Relaxed crystal structures

CaMg2Cd6 (Immm), relaxed in r2SCAN+rVV10:
{"group": "Immm", "cell": {"a": 3.414, "b": 8.246, "c": 14.495}, "sites": [["Ca", "2a", 0, 0, 0], ["Mg", "4j", 0.5, 0, 0.3555], ["Cd", "4h", 0, 0.1704, 0.5], ["Cd", "8l", 0, 0.3234, 0.324]]}

CaMgCo2Si2 (P4/nmm), relaxed in r2SCAN+rVV10:
{"group": "P4/nmm", "origin": 2, "cell": {"a": 3.811, "c": 13.783}, "sites": [["Ca", "2c", 0.25, 0.25, 0.1047], ["Mg", "2c", 0.25, 0.25, 0.5745], ["Co", "4f", 0.75, 0.25, 0.2835], ["Si", "2c", 0.25, 0.25, 0.8033], ["Si", "2c", 0.25, 0.25, 0.3729]]}

Ca2MgCo2Si2 (I4/mmm), relaxed in r2SCAN+rVV10:
{"group": "I4/mmm", "cell": {"a": 3.882, "c": 17.531}, "sites": [["Mg", "2a", 0, 0, 0], ["Ca", "4e", 0, 0, 0.3859], ["Co", "4d", 0, 0.5, 0.25], ["Si", "4e", 0, 0, 0.1841]]}

Na2Ca2MgCo2Si2 (I4mm), relaxed in r2SCAN+rVV10:
{"group": "I4mm", "cell": {"a": 3.875, "c": 27.316}, "sites": [["Co", "4b", 0, 0.5, 0], ["Ca", "2a", 0, 0, 0.0868], ["Ca", "2a", 0, 0, 0.413], ["Si", "2a", 0, 0, 0.9578], ["Si", "2a", 0, 0, 0.5427], ["Mg", "2a", 0, 0, 0.6607], ["Na", "2a", 0, 0, 0.2313], ["Na", "2a", 0, 0, 0.8163]]}

NaCaMgCo2Ge2 (P4/nmm), relaxed in r2SCAN+rVV10:
{"group": "P4/nmm", "origin": 2, "cell": {"a": 3.905, "c": 18.478}, "sites": [["Na", "2c", 0.25, 0.25, 0.9358], ["Ca", "2c", 0.25, 0.25, 0.2077], ["Mg", "2c", 0.25, 0.25, 0.5593], ["Co", "4f", 0.75, 0.25, 0.3376], ["Ge", "2c", 0.25, 0.25, 0.7323], ["Ge", "2c", 0.25, 0.25, 0.4098]]}

NaCaMgCo2Ge2 (P4/nmm), relaxed in PBEsol:
{"group": "P4/nmm", "origin": 2, "cell": {"a": 3.885, "c": 18.506}, "sites": [["Na", "2c", 0.25, 0.25, 0.9336], ["Ca", "2c", 0.25, 0.25, 0.2081], ["Mg", "2c", 0.25, 0.25, 0.5587], ["Co", "4f", 0.75, 0.25, 0.337], ["Ge", "2c", 0.25, 0.25, 0.7328], ["Ge", "2c", 0.25, 0.25, 0.409]]}

NaCa2MgCo3Si3 (P4/nmm), relaxed in r2SCAN+rVV10:
{"group": "P4/nmm", "origin": 2, "cell": {"a": 3.86, "c": 25.037}, "sites": [["Na", "2c", 0.25, 0.25, 0.047], ["Mg", "2c", 0.25, 0.25, 0.8741], ["Ca", "2c", 0.25, 0.25, 0.2082], ["Ca", "2c", 0.25, 0.25, 0.5978], ["Co", "4f", 0.75, 0.25, 0.3038], ["Co", "2b", 0.75, 0.25, 0.5], ["Si", "2c", 0.25, 0.25, 0.7425], ["Si", "2c", 0.25, 0.25, 0.3499], ["Si", "2c", 0.25, 0.25, 0.4541]]}

NaCaYMgCo3Si3 (P4/nmm), relaxed in r2SCAN+rVV10:
{"group": "P4/nmm", "origin": 2, "cell": {"a": 3.851, "c": 24.906}, "sites": [["Na", "2c", 0.25, 0.25, 0.0478], ["Mg", "2c", 0.25, 0.25, 0.8731], ["Ca", "2c", 0.25, 0.25, 0.21], ["Y", "2c", 0.25, 0.25, 0.5963], ["Co", "4f", 0.75, 0.25, 0.3058], ["Co", "2b", 0.75, 0.25, 0.5], ["Si", "2c", 0.25, 0.25, 0.7413], ["Si", "2c", 0.25, 0.25, 0.3524], ["Si", "2c", 0.25, 0.25, 0.4529]]}

NaCaMgZrCo3Si3 (P4/nmm), relaxed in r2SCAN+rVV10:
{"group": "P4/nmm", "origin": 2, "cell": {"a": 3.758, "c": 25.346}, "sites": [["Na", "2c", 0.25, 0.25, 0.0495], ["Mg", "2c", 0.25, 0.25, 0.8699], ["Ca", "2c", 0.25, 0.25, 0.2156], ["Zr", "2c", 0.25, 0.25, 0.5932], ["Co", "4f", 0.75, 0.25, 0.3131], ["Co", "2b", 0.75, 0.25, 0.5], ["Si", "2c", 0.25, 0.25, 0.7345], ["Si", "2c", 0.25, 0.25, 0.3598], ["Si", "2c", 0.25, 0.25, 0.4525]]}

KCa2Y2Mg2Co6Si6 (I4/mmm), relaxed in r2SCAN+rVV10:
{"group": "I4/mmm", "cell": {"a": 3.855, "c": 47.871}, "sites": [["K", "2a", 0, 0, 0], ["Mg", "4e", 0, 0, 0.4429], ["Ca", "4e", 0, 0, 0.0993], ["Y", "4e", 0, 0, 0.3], ["Co", "8g", 0, 0.5, 0.1491], ["Co", "4d", 0, 0.5, 0.25], ["Si", "4e", 0, 0, 0.3756], ["Si", "4e", 0, 0, 0.1732], ["Si", "4e", 0, 0, 0.2255]]}

NaCaMgHfCo3Si3 (P4/nmm), relaxed in r2SCAN+rVV10:
{"group": "P4/nmm", "origin": 2, "cell": {"a": 3.747, "c": 25.34}, "sites": [["Na", "2c", 0.25, 0.25, 0.05], ["Mg", "2c", 0.25, 0.25, 0.8689], ["Ca", "2c", 0.25, 0.25, 0.2168], ["Hf", "2c", 0.25, 0.25, 0.592], ["Co", "4f", 0.75, 0.25, 0.3149], ["Co", "2b", 0.75, 0.25, 0.5], ["Si", "2c", 0.25, 0.25, 0.7331], ["Si", "2c", 0.25, 0.25, 0.3612], ["Si", "2c", 0.25, 0.25, 0.4528]]}

NaCaMgZrCo3Si3 (P4/nmm), relaxed in r2SCAN:
{"group": "P4/nmm", "origin": 2, "cell": {"a": 3.766, "c": 25.495}, "sites": [["Na", "2c", 0.25, 0.25, 0.0502], ["Mg", "2c", 0.25, 0.25, 0.869], ["Ca", "2c", 0.25, 0.25, 0.2167], ["Zr", "2c", 0.25, 0.25, 0.5928], ["Co", "4f", 0.75, 0.25, 0.3138], ["Co", "2b", 0.75, 0.25, 0.5], ["Si", "2c", 0.25, 0.25, 0.7334], ["Si", "2c", 0.25, 0.25, 0.3603], ["Si", "2c", 0.25, 0.25, 0.4527]]}

NaCaMgZrCo3Si3 (P4mm), relaxed in r2SCAN+rVV10:
{"group": "P4mm", "cell": {"a": 3.754, "c": 25.609}, "sites": [["Ca", "1a", 0, 0, 0.2139], ["Si", "1b", 0.5, 0.5, 0.2633], ["Co", "2c", 0.5, 0, 0.3105], ["Si", "1a", 0, 0, 0.3568], ["Zr", "1b", 0.5, 0.5, 0.4033], ["Si", "1a", 0, 0, 0.4486], ["Co", "2c", 0.5, 0, 0.4957], ["Si", "1b", 0.5, 0.5, 0.5428], ["Zr", "1a", 0, 0, 0.5881], ["Si", "1b", 0.5, 0.5, 0.6346], ["Co", "2c", 0.5, 0, 0.6809], ["Si", "1a", 0, 0, 0.7281], ["Ca", "1b", 0.5, 0.5, 0.7768], ["Mg", "1a", 0, 0, 0.8602], ["Mg", "1b", 0.5, 0.5, 0.9221], ["Na", "1a", 0, 0, 0.005], ["Na", "1b", 0.5, 0.5, 0.1037]]}

NaCaMgZrCo3Si3 (P4/nmm), relaxed in r2SCAN+rVV10:
{"group": "P4/nmm", "origin": 2, "cell": {"a": 3.754, "c": 51.582}, "sites": [["Na", "2c", 0.25, 0.25, 0.0257], ["Na", "2c", 0.25, 0.25, 0.9231], ["Ca", "2c", 0.25, 0.25, 0.1318], ["Si", "2c", 0.25, 0.25, 0.8437], ["Co", "4f", 0.75, 0.25, 0.1797], ["Si", "2c", 0.25, 0.25, 0.2026], ["Zr", "2c", 0.25, 0.25, 0.7743], ["Si", "2c", 0.25, 0.25, 0.2483], ["Co", "4f", 0.75, 0.25, 0.2716], ["Si", "2c", 0.25, 0.25, 0.705], ["Zr", "2c", 0.25, 0.25, 0.3175], ["Si", "2c", 0.25, 0.25, 0.6594], ["Co", "4f", 0.75, 0.25, 0.3636], ["Si", "2c", 0.25, 0.25, 0.387], ["Ca", "2c", 0.25, 0.25, 0.5888], ["Mg", "2c", 0.25, 0.25, 0.4527], ["Mg", "2c", 0.25, 0.25, 0.5166]]}
